Relaxed structures from a DFT study of gaseous SiMe2(NH2)2; name: diaminodimethylsilane

They can include metastable forms and fragments. An ion may have rearranged or come apart. Learned potentials proposed many of the starting structures.

The neutral form of SiMe2(NH2)2 (2 C, 10 H, 2 N and 1 Si atoms, singlet), relaxed in ωB97X-D3(BJ):
15
pbc="F F F"
Si -0.024 0.097 -0.183
C 1.503 -0.839 0.363
H 2.246 -0.896 -0.448
H 1.982 -0.355 1.23
H 1.243 -1.868 0.659
C -1.297 0.017 1.187
H -0.873 0.386 2.135
H -1.639 -1.018 1.358
H -2.18 0.631 0.948
N 0.528 1.674 -0.606
H -0.115 2.363 -0.963
H 1.294 2.102 -0.11
N -0.819 -0.512 -1.586
H -0.34 -0.541 -2.473
H -1.509 -1.242 -1.512

The cation of SiMe2(NH2)2 (2 C, 10 H, 2 N and 1 Si atoms, charge +1, doublet), relaxed in ωB97X-D3(BJ):
15
pbc="F F F"
Si 0.008 -0.032 0.058
C 1.576 -0.905 0.425
H 2.299 -0.83 -0.402
H 2.043 -0.483 1.33
H 1.381 -1.972 0.616
C -1.35 -0.017 1.288
H -1.006 0.443 2.229
H -1.668 -1.046 1.516
H -2.229 0.544 0.934
N 0.321 1.596 -0.551
H -0.407 2.298 -0.645
H 1.15 1.832 -1.088
N -0.598 -0.471 -1.541
H 0.015 -0.717 -2.313
H -1.536 -0.242 -1.856
